Relaxed point defects in Ti3ZnN (Cmcm)

Each is one defect in a periodic cell, named by the atoms that it adds and removes. Nearby atoms may have rearranged, and its site needn't be the most stable one. Unless it was free, the lattice is the bulk crystal's, which may come from another functional.

One interstitial He atom (HeN10Ti30Zn10), relaxed in r2SCAN with the lattice free:
51
Lattice="7.6714 -5.3413 0.0002 7.67 5.3393 -0.0001 1.5335 5.3399 8.3001" pbc="T T T"
N 3.068 -0.038 0.001
N 6.11 0.024 0.001
N 12.299 0.027 0.005
N 7.67 5.302 -0.001
Ti 4.6 -1.342 0.358
Ti 7.597 -1.297 0.38
Ti 10.814 -1.296 0.384
Ti 6.135 4.002 0.355
Ti 9.205 3.967 0.358
Ti 3.052 0.423 2.075
Ti 6.123 0.43 2.085
Ti 9.204 0.41 2.077
Ti 12.286 0.433 2.09
Zn 4.603 2.624 2.092
Zn 7.666 2.616 2.081
Zn 10.741 2.614 2.092
Zn 13.807 2.622 2.094
Ti 7.684 5.756 2.075
Zn 9.202 -2.741 2.213
Ti 7.663 -1.328 3.81
Ti 3.075 4.016 3.803
Ti 6.139 4.003 3.801
Ti 9.202 4.006 3.797
Ti 12.268 4.012 3.798
N 10.736 5.341 4.142
N 6.129 0.006 4.155
N 9.208 0.003 4.157
N 4.606 5.345 4.158
N 7.672 5.333 4.155
Ti 4.601 1.346 4.5
Ti 7.668 1.333 4.496
Ti 10.741 1.339 4.53
Ti 13.82 1.328 4.501
Ti 9.199 6.665 4.541
Ti 9.196 -0.448 6.219
Zn 3.076 2.709 6.234
Zn 6.153 2.703 6.231
Zn 9.166 2.716 6.202
Zn 12.321 2.718 6.203
Ti 4.613 4.893 6.22
Ti 7.661 4.919 6.229
Ti 13.81 4.936 6.227
Ti 10.744 4.961 6.202
Zn 7.638 8.053 6.237
Ti 10.74 1.255 7.938
Ti 7.7 1.337 7.961
Ti 6.109 6.674 7.962
Ti 9.198 6.681 7.957
Ti 12.277 6.683 7.966
He 10.74 3.061 8.225
N 10.738 5.34 8.294

One interstitial B atom (BN16Ti48Zn16), relaxed in r2SCAN with the lattice free:
81
Lattice="-6.1292 0.0096 -8.2859 -6.1292 -0.0095 8.2858 6.1292 10.7221 -0.0123" pbc="T T T"
Ti -6.128 0.437 -6.205
Zn -4.595 2.635 -6.205
Ti -1.524 5.798 -6.232
Zn -3.05 8.002 -6.222
Ti -6.144 4.041 -4.532
Ti -3.046 4.041 -4.532
Ti -1.528 9.388 -4.496
Ti 1.534 9.407 -4.505
N -4.595 5.361 -4.187
N -1.524 5.377 -4.165
N -3.069 10.719 -4.151
N -6.123 0.014 -4.133
N -3.067 0.014 -4.133
Ti -7.673 1.337 -3.815
Ti -3.064 6.715 -3.831
Ti 0.002 6.717 -3.804
Ti -4.595 1.361 -3.722
Zn -9.147 2.738 -2.074
Zn -6.274 2.726 -2.112
Zn -2.916 2.726 -2.112
Zn -0.044 2.738 -2.074
Ti -7.678 5.003 -2.091
Ti -4.595 5.037 -2.1
Ti -1.512 5.003 -2.091
Zn -4.595 8.088 -2.084
Zn -1.538 8.083 -2.09
Zn 1.534 8.089 -2.087
Ti -3.069 10.299 -2.082
Ti -0.02 10.273 -2.084
Ti 3.088 10.273 -2.084
B -4.595 3.136 -1.036
Ti -10.724 1.347 -0.353
Ti 0.009 6.702 -0.362
Ti 3.059 6.702 -0.362
Ti -4.595 1.196 -0.32
Ti -7.675 1.299 -0.328
Ti -1.516 1.299 -0.328
Ti -6.143 6.751 -0.338
Ti -3.048 6.751 -0.338
N 1.534 5.348 -0.012
N -7.657 5.388 -0.016
N -1.534 5.388 -0.016
N -4.595 5.515 0.036
N -6.12 10.717 -0.005
N -3.07 10.717 -0.005
N -0.033 10.658 -0.005
N 3.1 10.658 -0.005
Ti -9.177 4.024 0.334
Ti -0.014 4.024 0.334
Ti -6.09 4.065 0.318
Ti -3.1 4.065 0.318
Ti 1.534 9.332 0.339
Ti -4.595 9.4 0.345
Ti -1.555 9.353 0.336
Ti 4.623 9.353 0.336
Zn -7.611 2.626 2.049
Zn -1.58 2.626 2.049
Ti 1.534 5.789 2.044
Ti -9.192 0.427 2.081
Ti -6.127 0.374 2.073
Ti -3.063 0.374 2.073
Zn -4.595 2.61 2.07
Ti -4.595 5.806 2.08
Ti -1.537 5.789 2.054
Zn -6.118 8.007 2.078
Zn -3.073 8.007 2.078
Zn -0.012 7.992 2.064
Ti -6.12 4.031 3.781
Ti -3.071 4.031 3.781
Ti -1.533 9.378 3.79
Ti 1.534 9.367 3.794
N -4.595 5.368 4.139
N -1.537 5.367 4.121
N 0.008 10.709 4.135
Ti -7.647 1.327 4.471
Ti -4.595 1.332 4.503
Ti -3.064 6.708 4.481
Ti 0.003 6.705 4.455
Ti -4.595 4.926 6.203
Zn -1.523 8.073 6.196
Ti 0.008 10.29 6.204

One interstitial Al atom (AlN16Ti48Zn16), relaxed in r2SCAN with the lattice free:
81
Lattice="-6.1445 -0.0002 -8.3356 -6.1445 -0.0001 8.3356 6.1448 10.7421 0" pbc="T T T"
Ti -6.182 0.324 -6.267
Al -4.684 2.648 -6.267
Ti -1.626 5.736 -6.267
Ti -6.189 4.042 -4.464
Ti -3.178 4.043 -4.459
Ti -1.577 9.346 -4.504
Ti 1.461 9.368 -4.515
N -4.683 5.395 -4.169
N -1.634 5.39 -4.174
N -0.069 10.714 -4.175
N 2.994 10.712 -4.175
Ti -7.78 1.309 -3.889
Ti -0.072 6.718 -3.853
Ti -4.682 1.319 -3.841
Ti -3.148 6.718 -3.836
Zn -6.231 2.682 -2.105
Zn -3.134 2.682 -2.105
Zn -0.086 2.683 -2.094
Ti -7.754 4.99 -2.099
Ti -4.683 4.976 -2.091
Ti -1.609 4.99 -2.1
Zn -4.682 8.079 -2.082
Zn -1.61 8.074 -2.1
Zn 1.463 8.079 -2.116
Ti -3.133 10.312 -2.1
Ti -0.087 10.312 -2.099
Ti 3.012 10.313 -2.098
Ti -10.827 1.318 -0.357
Ti -0.072 6.717 -0.363
Ti 2.996 6.718 -0.362
Ti -7.728 1.308 -0.307
Ti -4.684 1.284 -0.306
Ti -1.635 1.309 -0.31
Ti -6.216 6.718 -0.345
Ti -3.148 6.718 -0.346
N -7.778 5.39 -0.025
N -4.681 5.354 -0.019
N -1.586 5.391 -0.025
N 1.461 5.395 -0.029
N -3.151 10.712 -0.024
N -0.072 10.662 -0.028
N 2.997 10.665 -0.027
N 6.075 10.714 -0.023
Ti -6.269 4.063 0.188
Ti -3.092 4.062 0.188
Ti -9.322 4.043 0.261
Ti -0.045 4.042 0.265
Ti -1.644 9.343 0.304
Ti 1.464 9.322 0.295
Ti 4.568 9.346 0.306
Ti -4.683 9.368 0.317
Ti -6.28 0.115 2.069
Ti -3.083 0.13 2.069
Ti -9.33 0.317 2.069
Zn -5.79 2.518 2.069
Zn -3.619 2.532 2.069
Zn -8.089 2.656 2.069
Zn -1.305 2.656 2.069
Ti -4.681 5.673 2.069
Ti -1.594 5.739 2.069
Ti 1.461 5.769 2.069
Zn -6.195 7.967 2.069
Zn -3.171 7.968 2.069
Zn -0.089 7.983 2.069
Zn 3.015 7.984 2.069
Ti -1.644 9.343 3.834
Ti 1.464 9.322 3.842
Ti -6.269 4.063 3.949
Ti -3.092 4.062 3.949
N -4.681 5.354 4.156
N -1.586 5.391 4.163
N -0.072 10.662 4.166
N 2.997 10.665 4.164
Ti -7.728 1.308 4.444
Ti -4.684 1.284 4.443
Ti -3.148 6.718 4.484
Ti -0.072 6.717 4.5
Zn -3.134 2.682 6.242
Ti -4.683 4.976 6.229
Zn -1.61 8.074 6.238
Ti -0.087 10.312 6.236

One interstitial F atom (FN16Ti48Zn16), relaxed in r2SCAN with the lattice free:
81
Lattice="-6.1372 0 -8.3225 -6.1372 0 8.3225 6.1372 10.6472 0" pbc="T T T"
Ti -6.157 0.346 -6.246
Zn -4.739 2.541 -6.246
F -3.068 4.543 -6.246
Ti -1.447 5.766 -6.246
Zn -3.068 7.902 -6.246
Ti -6.158 3.989 -4.5
Ti -1.535 9.287 -4.506
Ti 1.544 9.309 -4.505
Ti -3.068 3.919 -4.328
N -4.589 5.322 -4.153
N -1.547 5.322 -4.153
N -3.068 10.625 -4.172
N 0.004 10.629 -4.162
Ti -7.667 1.313 -3.839
Ti -4.595 1.332 -3.814
Ti 0.003 6.65 -3.819
Ti -3.068 6.66 -3.766
Zn -6.136 2.687 -2.085
Zn 0.001 2.687 -2.085
Ti -7.664 4.9 -2.1
Ti -4.608 4.9 -2.07
Ti -1.527 4.9 -2.07
Zn -4.619 8.026 -2.076
Zn -1.517 8.026 -2.076
Zn 1.519 8.026 -2.094
Ti -3.068 10.225 -2.096
Ti 0.001 10.236 -2.085
Ti 3.069 10.225 -2.074
Zn -3.068 2.666 -2.025
Ti -10.733 1.332 -0.356
Ti -7.678 1.332 -0.356
Ti -6.134 6.65 -0.35
Ti -0.002 6.65 -0.35
Ti 3.069 6.66 -0.404
Ti -4.606 1.313 -0.331
Ti -1.53 1.313 -0.331
Ti -3.068 6.662 -0.347
N -7.684 5.322 -0.016
N -4.592 5.326 0
N -1.544 5.326 0
N 1.548 5.322 -0.016
N -6.133 10.629 -0.008
N -3.068 10.643 -0.01
N -0.003 10.629 -0.008
N 3.069 10.625 0.002
Ti -9.205 3.919 0.158
Ti -6.115 3.989 0.33
Ti -0.021 3.989 0.33
Ti -4.593 9.309 0.335
Ti -1.543 9.309 0.335
Ti 1.536 9.287 0.337
Ti 4.602 9.287 0.337
Ti -3.068 3.984 0.36
Ti -6.116 0.346 2.076
Ti -9.205 0.417 2.076
Ti -3.068 0.377 2.076
Zn -7.534 2.541 2.076
Zn -4.613 2.595 2.076
Zn -1.523 2.595 2.076
Ti -4.578 5.748 2.076
Ti -1.557 5.748 2.076
Ti 1.449 5.766 2.076
Zn -6.104 7.959 2.076
Zn -3.068 7.957 2.076
Zn -0.032 7.959 2.076
Ti -6.115 3.989 3.823
Ti -3.068 3.984 3.793
Ti -1.543 9.309 3.817
Ti 1.536 9.287 3.816
N -4.592 5.326 4.153
N -1.544 5.326 4.153
N -3.068 10.643 4.163
N -0.003 10.629 4.161
Ti -7.678 1.332 4.509
Ti -4.606 1.313 4.483
Ti -0.002 6.65 4.503
Ti -3.068 6.662 4.5
Zn -3.068 2.666 6.178
Ti -4.608 4.9 6.223
Zn -1.517 8.026 6.229
Ti 0.001 10.236 6.238

One interstitial O atom (N16OTi48Zn16), relaxed in r2SCAN with the lattice free:
81
Lattice="-6.1344 0 -8.3291 -6.1344 0 8.3291 6.1344 10.6361 0" pbc="T T T"
Ti -6.121 0.366 -6.258
Zn -4.6 2.595 -6.258
Ti -1.551 5.714 -6.258
Zn -0.12 7.912 -6.258
Zn -3.066 7.955 -6.258
Ti -6.132 4.003 -4.515
Ti -3.068 4.003 -4.515
Ti -1.564 9.332 -4.498
Ti 1.534 9.311 -4.398
N -4.6 5.337 -4.181
N -1.533 5.341 -4.174
N -6.131 0.035 -4.144
N -3.07 0.035 -4.144
Ti -7.666 1.367 -3.833
Ti -4.6 1.383 -3.78
Ti -3.063 6.676 -3.846
Ti 0.005 6.685 -3.827
Zn -6.153 2.741 -2.083
Zn -3.047 2.741 -2.083
Zn -0.019 2.741 -2.105
Ti -4.6 4.941 -2.098
Ti -7.668 4.951 -2.094
Ti -1.533 4.951 -2.094
Zn -4.6 8.025 -2.134
Zn -1.533 8.034 -2.094
Zn 1.534 8.025 -2.053
Ti -3.048 10.253 -2.115
Ti -0.018 10.253 -2.072
Ti 3.086 10.253 -2.072
Ti -10.735 1.383 -0.408
Ti -7.669 1.367 -0.354
Ti -4.6 1.37 -0.361
Ti -1.532 1.367 -0.354
Ti -6.129 6.685 -0.36
Ti -3.072 6.685 -0.36
Ti -0.003 6.676 -0.341
Ti 3.071 6.676 -0.341
N -9.204 0.035 -0.044
N -6.128 0.042 -0.008
N -3.073 0.042 -0.008
N -7.667 5.341 -0.014
N -4.6 5.348 -0.013
N -1.534 5.341 -0.014
N 1.534 5.337 -0.007
Ti -4.6 9.311 0.21
Ti -9.203 4.003 0.327
Ti -6.135 4.014 0.333
Ti -3.066 4.014 0.333
Ti 0.002 4.003 0.327
Ti -1.502 9.331 0.31
Ti 1.534 9.335 0.343
Ti 4.57 9.331 0.31
Ti -9.214 0.366 2.071
Ti -6.087 0.452 2.071
Ti -3.114 0.452 2.071
Zn -7.675 2.641 2.071
Zn -1.526 2.641 2.071
Zn -4.6 2.664 2.071
Ti -1.515 5.714 2.071
Ti 1.534 5.733 2.071
Ti -4.6 5.753 2.071
Zn -2.946 7.912 2.071
Zn -0.001 7.955 2.071
O -4.6 9.749 2.071
Ti -6.135 4.014 3.809
Ti -3.066 4.014 3.809
Ti -1.502 9.331 3.831
Ti 1.534 9.335 3.799
N -6.128 0.042 4.149
N -3.073 0.042 4.149
N -4.6 5.348 4.155
N -1.534 5.341 4.155
Ti -7.669 1.367 4.496
Ti -4.6 1.37 4.502
Ti -3.072 6.685 4.502
Ti -0.003 6.676 4.483
Zn -3.047 2.741 6.224
Ti -4.6 4.941 6.24
Zn -1.533 8.034 6.235
Ti -0.018 10.253 6.214
N -6.131 0.035 8.285

One interstitial C atom (CN16Ti48Zn16), relaxed in r2SCAN with the lattice free:
81
Lattice="-6.1258 -0.0052 -8.2876 -6.1258 0.0053 8.2876 6.1258 10.7033 0.0067" pbc="T T T"
Zn -4.591 2.62 -6.259
Ti -6.12 0.398 -6.227
Ti -1.534 5.772 -6.214
Zn -3.061 7.992 -6.231
Ti -6.074 4.044 -4.464
Ti -3.108 4.044 -4.464
Ti -1.539 9.348 -4.495
Ti 1.535 9.346 -4.497
N -4.591 5.521 -4.199
N -0.017 10.667 -4.155
N -1.533 5.378 -4.144
Ti -7.674 1.306 -3.821
Ti -4.591 1.282 -3.815
Ti -3.045 6.734 -3.809
Ti 0.01 6.698 -3.807
C -4.591 3.168 -3.193
Zn -0.014 2.738 -2.082
Ti -7.677 4.985 -2.07
Ti -4.591 4.954 -2.077
Ti -1.505 4.985 -2.07
Zn -4.591 8.078 -2.069
Zn -1.525 8.075 -2.071
Zn 1.535 8.082 -2.076
Ti -3.06 10.281 -2.077
Ti -0.01 10.276 -2.076
Ti 3.08 10.276 -2.076
Zn -6.207 2.714 -2.044
Zn -2.974 2.714 -2.044
Ti -10.717 1.336 -0.375
Ti -7.661 1.344 -0.353
Ti -4.591 1.345 -0.369
Ti -1.521 1.344 -0.353
Ti 0.003 6.707 -0.353
Ti 3.067 6.707 -0.353
Ti -6.121 6.7 -0.336
Ti -3.061 6.7 -0.336
N -9.188 0.002 -0.015
N -6.123 0.008 -0.014
N -3.059 0.008 -0.014
N -7.655 5.368 0.003
N -4.591 5.356 0.01
N -1.527 5.368 0.003
N 1.535 5.369 -0.013
Ti -9.187 4.033 0.339
Ti 0.005 4.033 0.339
Ti -4.591 9.365 0.337
Ti -1.53 9.374 0.34
Ti 1.535 9.379 0.35
Ti 4.6 9.374 0.34
Ti -6.134 4.032 0.371
Ti -3.048 4.032 0.371
Ti 1.535 5.797 2.047
Ti -9.188 0.403 2.06
Ti -6.124 0.43 2.056
Ti -3.058 0.43 2.056
Zn -7.698 2.637 2.081
Zn -4.591 2.632 2.06
Zn -1.484 2.637 2.081
Ti -4.591 5.778 2.077
Ti -1.522 5.778 2.074
Zn -6.129 7.986 2.065
Zn -3.053 7.986 2.065
Zn 0.005 7.998 2.057
Ti -6.137 4.025 3.801
Ti -3.044 4.025 3.801
Ti -1.517 9.353 3.792
Ti 1.535 9.386 3.787
N -4.591 5.35 4.136
N -1.523 5.384 4.144
N -3.039 10.673 4.133
N 0.008 10.703 4.135
N 3.062 10.703 4.135
Ti -7.633 1.311 4.466
Ti -4.591 1.347 4.484
Ti -3.066 6.704 4.481
Ti -0.011 6.739 4.478
Zn -3.042 2.743 6.205
Ti -4.591 4.949 6.209
Zn -1.531 8.08 6.217
Ti 0.004 10.286 6.21
N -6.119 0.007 8.273

One interstitial S atom (N16STi48Zn16), relaxed in r2SCAN with the lattice free:
81
Lattice="-6.175 -0.0086 -8.37 -6.1827 0.0105 8.3757 6.1772 10.6232 0.0095" pbc="T T T"
Ti -6.273 0.451 -6.27
Zn -4.64 2.619 -6.259
Ti -1.583 5.691 -6.256
Zn -0.089 7.898 -6.282
Zn -3.099 7.919 -6.248
Ti -6.195 3.994 -4.496
Ti -3.111 3.983 -4.508
Ti 1.33 9.22 -4.54
Ti -1.591 9.313 -4.525
N -6.252 0.028 -4.171
N -4.656 5.32 -4.164
N -1.564 5.311 -4.17
S -3.136 0.059 -4.105
Ti -7.771 1.358 -3.796
Ti -4.861 1.468 -3.775
Ti -3.113 6.642 -3.828
Ti -0.021 6.654 -3.841
Zn -3.123 2.709 -2.051
Ti -7.765 4.95 -2.057
Ti -4.643 4.915 -2.071
Ti -1.574 4.906 -2.075
Zn -4.658 7.994 -2.074
Zn -1.564 7.982 -2.121
Zn 1.496 8.002 -2.071
Ti -3.135 10.21 -2.087
Ti -0.029 10.222 -2.075
Zn -6.251 2.765 -2.031
Zn 0.063 2.755 -2.021
Ti 3.068 10.169 -1.862
Ti -7.745 1.365 -0.378
Ti -10.825 1.347 -0.322
Ti -4.666 1.365 -0.309
Ti -1.552 1.369 -0.314
Ti -6.187 6.655 -0.307
Ti -3.105 6.652 -0.336
Ti -0.03 6.658 -0.328
Ti 3.062 6.675 -0.303
N -6.194 0.02 -0.023
N -0.019 0.033 0.033
N -7.744 5.327 0.036
N -4.657 5.329 0.028
N -1.562 5.324 0.023
N 1.523 5.332 0.025
N -3.111 10.617 -0.049
N -3.105 0.059 0.095
Ti -1.548 9.281 0.23
Ti -4.705 9.284 0.343
Ti -9.292 3.996 0.365
Ti -6.194 4.005 0.378
Ti -3.12 4.005 0.385
Ti -0.016 4.005 0.378
Ti 1.563 9.305 0.365
Ti 4.617 9.325 0.412
Ti -9.221 0.322 1.961
Ti -6.22 0.305 2.089
Ti -3.063 0.471 2.124
Zn -7.727 2.585 2.115
Zn -4.682 2.631 2.131
Zn -1.569 2.671 2.129
Ti -1.573 5.724 2.123
Ti 1.536 5.722 2.115
Ti -4.641 5.758 2.125
Zn 0.048 7.919 2.096
Zn -3.125 7.954 2.116
N -1.552 9.597 2.106
Ti -6.198 4.004 3.884
Ti -3.121 4.017 3.869
Ti 1.573 9.306 3.882
Ti -1.407 9.231 3.968
N -6.15 0.027 4.244
N -3.111 0.034 4.202
N -4.659 5.345 4.216
N -1.568 5.337 4.219
Ti -0.025 6.667 4.55
Ti -4.635 1.365 4.564
Ti -7.554 1.474 4.638
Ti -3.106 6.679 4.572
Zn -3.131 2.748 6.3
Ti -4.64 4.967 6.308
Zn -1.542 7.996 6.355
Ti 0.021 10.232 6.357

One interstitial Cl atom (ClN16Ti48Zn16), relaxed in r2SCAN with the lattice free:
81
Lattice="-6.1778 0.0079 -8.3677 -6.1813 -0.0115 8.3702 -6.1765 10.6189 -0.0115" pbc="T T T"
Ti -6.211 0.41 -6.271
Zn -7.744 2.646 -6.315
Ti -10.821 5.709 -6.268
Zn -9.299 7.912 -6.25
Ti -13.923 9.26 -4.581
Ti -9.282 3.973 -4.532
Ti -6.206 3.968 -4.527
Ti -10.845 9.261 -4.517
N -10.835 5.295 -4.17
N -7.739 5.302 -4.175
N -12.372 10.606 -4.221
N -9.283 10.566 -4.106
Ti -7.725 1.346 -3.958
Ti -4.617 1.322 -3.831
Ti -12.372 6.62 -3.819
Ti -9.298 6.62 -3.813
Ti -15.413 10.279 -2.265
N -7.758 1.009 -2.08
Zn -9.298 2.67 -2.08
Zn -6.115 2.713 -2.104
Zn -3.102 2.7 -2.075
Ti -10.819 4.864 -2.076
Ti -7.748 4.9 -2.077
Ti -4.635 4.913 -2.082
Zn -13.908 8.039 -2.083
Zn -10.86 7.994 -2.071
Zn -7.746 7.954 -2.073
Ti -9.242 10.15 -2.079
Ti -12.406 10.32 -2.109
Ti -1.59 1.305 -0.353
Ti -11.036 1.403 -0.366
Ti -4.605 1.321 -0.319
Ti -15.469 6.635 -0.33
Ti -12.375 6.624 -0.314
Ti -9.298 6.608 -0.335
Ti -6.197 6.627 -0.322
Ti -7.561 1.418 -0.226
N -13.922 5.303 0.005
N -10.835 5.28 0.013
N -7.743 5.29 0.017
N -4.656 5.301 0.008
N -12.325 10.596 0.042
N -9.286 10.589 0.001
N -6.25 10.588 -0.002
Cl -15.492 10.56 0.064
Ti -12.38 3.958 0.331
Ti -6.199 3.959 0.347
Ti -3.114 3.978 0.342
Ti -9.281 3.946 0.368
Ti -17.221 9.144 0.396
Ti -13.724 9.148 0.438
Ti -10.812 9.26 0.364
Ti -7.767 9.259 0.373
Ti -3.132 0.412 2.084
Zn -10.858 2.613 2.101
Zn -4.656 2.625 2.096
Ti -13.933 5.707 2.099
Ti -10.815 5.659 2.104
Ti -7.766 5.669 2.11
Zn -9.305 7.876 2.096
Zn -6.25 7.852 2.137
Ti -6.159 0.401 2.156
Zn -7.725 2.631 2.155
Zn -12.299 7.857 2.151
Ti -9.289 0.452 2.314
Ti -10.83 9.268 3.837
Ti -9.297 3.943 3.874
Ti -6.19 3.962 3.859
Ti -13.912 9.243 3.851
N -3.114 0.001 4.115
N -10.836 5.285 4.197
N -7.744 5.291 4.203
N -12.38 10.58 4.203
Ti -4.708 1.335 4.515
Ti -9.291 6.624 4.53
Ti -7.745 1.291 4.585
Ti -12.374 6.612 4.551
Zn -6.275 2.708 6.26
Ti -7.766 4.916 6.287
Zn -10.819 7.985 6.285
Ti -12.448 10.151 6.269
